Relaxed structures: Pm-3m CsBr(110) on P-3m1 TiS2(0001)

4 cells of CsBr(110) on 10 of TiS2(0001), with [1-10] along [1-100]; the film is strained by −0.1% and −2.1% in the plane and +0.9% along its normal. The learned potential PET-MAD placed the film on the substrate, for up to three pairs of terminations. DFT then relaxed up to 6 Å on each side of the interface, with the rest of the substrate held and the rest of the film rigid, and the same atoms of each slab alone.

The interface (24 Br, 24 Cs, 80 S and 40 Ti atoms), relaxed in r2SCAN+rVV10:
168
Lattice="0 5.9101 0 -17.0609 0 0 0 0 51.84" pbc="T T F"
S -15.357 0.979 6.641
S -11.944 0.979 6.641
S -8.532 0.979 6.641
S -5.12 0.979 6.641
S -1.708 0.979 6.641
S -13.651 3.934 6.641
S -10.238 3.934 6.641
S -6.826 3.934 6.641
S -3.414 3.934 6.641
S -0.002 3.934 6.641
Ti -15.36 2.942 8.053
Ti -11.947 2.942 8.053
Ti -8.535 2.942 8.053
Ti -5.123 2.942 8.053
Ti -1.711 2.942 8.053
Ti -13.654 5.897 8.053
Ti -10.241 5.897 8.053
Ti -6.829 5.897 8.053
Ti -3.417 5.897 8.053
Ti -0.005 5.897 8.053
S -13.65 1.965 9.457
S -10.238 1.965 9.457
S -6.826 1.965 9.457
S -3.414 1.965 9.457
S -0.002 1.965 9.457
S -15.357 4.92 9.457
S -11.944 4.92 9.457
S -8.532 4.92 9.457
S -5.12 4.92 9.457
S -1.708 4.92 9.457
S -15.355 0.985 12.367
S -11.943 0.985 12.367
S -8.53 0.985 12.367
S -5.118 0.985 12.367
S -1.706 0.985 12.367
S -13.649 3.94 12.367
S -10.236 3.94 12.367
S -6.824 3.94 12.367
S -3.412 3.94 12.367
S 0 3.94 12.367
Ti -13.649 0 13.774
Ti -10.236 0 13.774
Ti -6.824 0 13.774
Ti -3.412 0 13.774
Ti 0 0 13.774
Ti -15.355 2.955 13.774
Ti -11.943 2.955 13.774
Ti -8.53 2.955 13.774
Ti -5.118 2.955 13.774
Ti -1.706 2.955 13.774
S -13.649 1.97 15.18
S -10.236 1.97 15.18
S -6.824 1.97 15.18
S -3.412 1.97 15.18
S 0 1.97 15.18
S -15.355 4.925 15.18
S -11.943 4.925 15.18
S -8.53 4.925 15.18
S -5.118 4.925 15.18
S -1.706 4.925 15.18
S -15.355 0.985 18.091
S -11.943 0.985 18.091
S -8.53 0.985 18.091
S -5.118 0.985 18.091
S -1.706 0.985 18.091
S -13.649 3.94 18.091
S -10.236 3.94 18.091
S -6.824 3.94 18.091
S -3.412 3.94 18.091
S 0 3.94 18.091
Ti -13.649 0 19.497
Ti -10.236 0 19.497
Ti -6.824 0 19.497
Ti -3.412 0 19.497
Ti 0 0 19.497
Ti -15.355 2.955 19.497
Ti -11.943 2.955 19.497
Ti -8.53 2.955 19.497
Ti -5.118 2.955 19.497
Ti -1.706 2.955 19.497
S -13.649 1.97 20.904
S -10.236 1.97 20.904
S -6.824 1.97 20.904
S -3.412 1.97 20.904
S 0 1.97 20.904
S -15.355 4.925 20.904
S -11.943 4.925 20.904
S -8.53 4.925 20.904
S -5.118 4.925 20.904
S -1.706 4.925 20.904
S -15.361 0.977 23.838
S -11.943 0.985 23.835
S -8.524 0.977 23.839
S -5.113 0.963 23.848
S -1.712 0.963 23.847
S -13.65 3.937 23.832
S -10.236 3.937 23.832
S -6.822 3.925 23.838
S -3.413 3.918 23.844
S -0.003 3.924 23.837
Ti -8.532 2.95 25.246
Ti -1.705 2.936 25.249
Ti -15.353 2.95 25.245
Ti -11.942 2.957 25.245
Ti -13.652 5.909 25.223
Ti -10.235 5.908 25.223
Ti -6.821 5.889 25.239
Ti -0.005 5.889 25.238
Ti -5.119 2.936 25.251
Ti -3.413 5.876 25.258
S -13.65 1.964 26.646
S -10.237 1.964 26.647
S -15.346 4.922 26.647
S -11.943 4.934 26.642
S -8.539 4.923 26.648
S -6.825 1.947 26.652
S -3.412 1.938 26.657
S 0 1.947 26.65
S -5.126 4.904 26.662
S -1.699 4.903 26.661
Br -14.098 0.439 29.912
Br -9.82 0.438 29.914
Br -5.553 0.516 29.9
Br -1.305 0.517 29.898
Cs -16.225 3.43 29.905
Cs -11.959 3.362 29.904
Cs -7.693 3.428 29.908
Cs -3.429 3.497 29.898
Cs -16.227 0.471 32.915
Cs -11.96 0.454 32.917
Cs -7.693 0.47 32.917
Cs -3.429 0.489 32.914
Br -14.093 3.415 32.918
Br -9.827 3.415 32.919
Br -5.56 3.437 32.916
Br -1.298 3.438 32.915
Br -14.092 0.471 35.958
Br -9.827 0.471 35.958
Br -5.562 0.471 35.958
Br -1.297 0.471 35.958
Cs -16.225 3.426 35.958
Cs -11.96 3.426 35.958
Cs -7.694 3.426 35.958
Cs -3.429 3.426 35.958
Cs -16.225 0.471 39.005
Cs -11.96 0.471 39.005
Cs -7.694 0.471 39.005
Cs -3.429 0.471 39.005
Br -14.092 3.426 39.005
Br -9.827 3.426 39.005
Br -5.562 3.426 39.005
Br -1.297 3.426 39.005
Br -14.095 0.474 42.079
Br -9.83 0.474 42.079
Br -5.564 0.474 42.079
Br -1.299 0.474 42.079
Cs -16.218 3.433 42.06
Cs -11.953 3.433 42.06
Cs -7.688 3.433 42.06
Cs -3.423 3.433 42.06
Cs -16.225 0.471 45.101
Cs -11.96 0.471 45.101
Cs -7.694 0.471 45.101
Cs -3.429 0.471 45.101
Br -14.095 3.424 45.124
Br -9.83 3.424 45.124
Br -5.564 3.424 45.124
Br -1.299 3.424 45.124

The strained slab of Pm-3m CsBr(110) alone (24 Br and 24 Cs atoms), relaxed in r2SCAN+rVV10:
48
Lattice="0 5.9101 0 -17.0609 0 0 0 0 28.8" pbc="T T F"
Br -14.091 0.46 6.752
Br -9.827 0.46 6.755
Br -5.561 0.462 6.755
Br -1.296 0.461 6.751
Cs -16.217 3.417 6.774
Cs -11.955 3.412 6.777
Cs -7.69 3.421 6.777
Cs -3.424 3.424 6.774
Cs -16.228 0.462 9.817
Cs -11.96 0.462 9.823
Cs -7.694 0.46 9.82
Cs -3.43 0.46 9.821
Br -14.095 3.417 9.808
Br -9.83 3.416 9.81
Br -5.563 3.416 9.808
Br -1.299 3.416 9.807
Br -14.094 0.462 12.882
Br -9.829 0.462 12.882
Br -5.563 0.462 12.882
Br -1.298 0.462 12.882
Cs -16.226 3.417 12.882
Cs -11.961 3.417 12.882
Cs -7.696 3.417 12.882
Cs -3.431 3.417 12.882
Cs -16.226 0.462 15.929
Cs -11.961 0.462 15.929
Cs -7.696 0.462 15.929
Cs -3.431 0.462 15.929
Br -14.094 3.417 15.929
Br -9.829 3.417 15.929
Br -5.563 3.417 15.929
Br -1.298 3.417 15.929
Br -14.096 0.465 19.003
Br -9.831 0.465 19.003
Br -5.566 0.465 19.003
Br -1.301 0.465 19.003
Cs -16.22 3.423 18.985
Cs -11.955 3.423 18.985
Cs -7.689 3.423 18.985
Cs -3.424 3.423 18.985
Cs -16.226 0.462 22.026
Cs -11.961 0.462 22.026
Cs -7.696 0.462 22.026
Cs -3.431 0.462 22.026
Br -14.096 3.415 22.049
Br -9.831 3.415 22.049
Br -5.566 3.415 22.049
Br -1.301 3.415 22.049
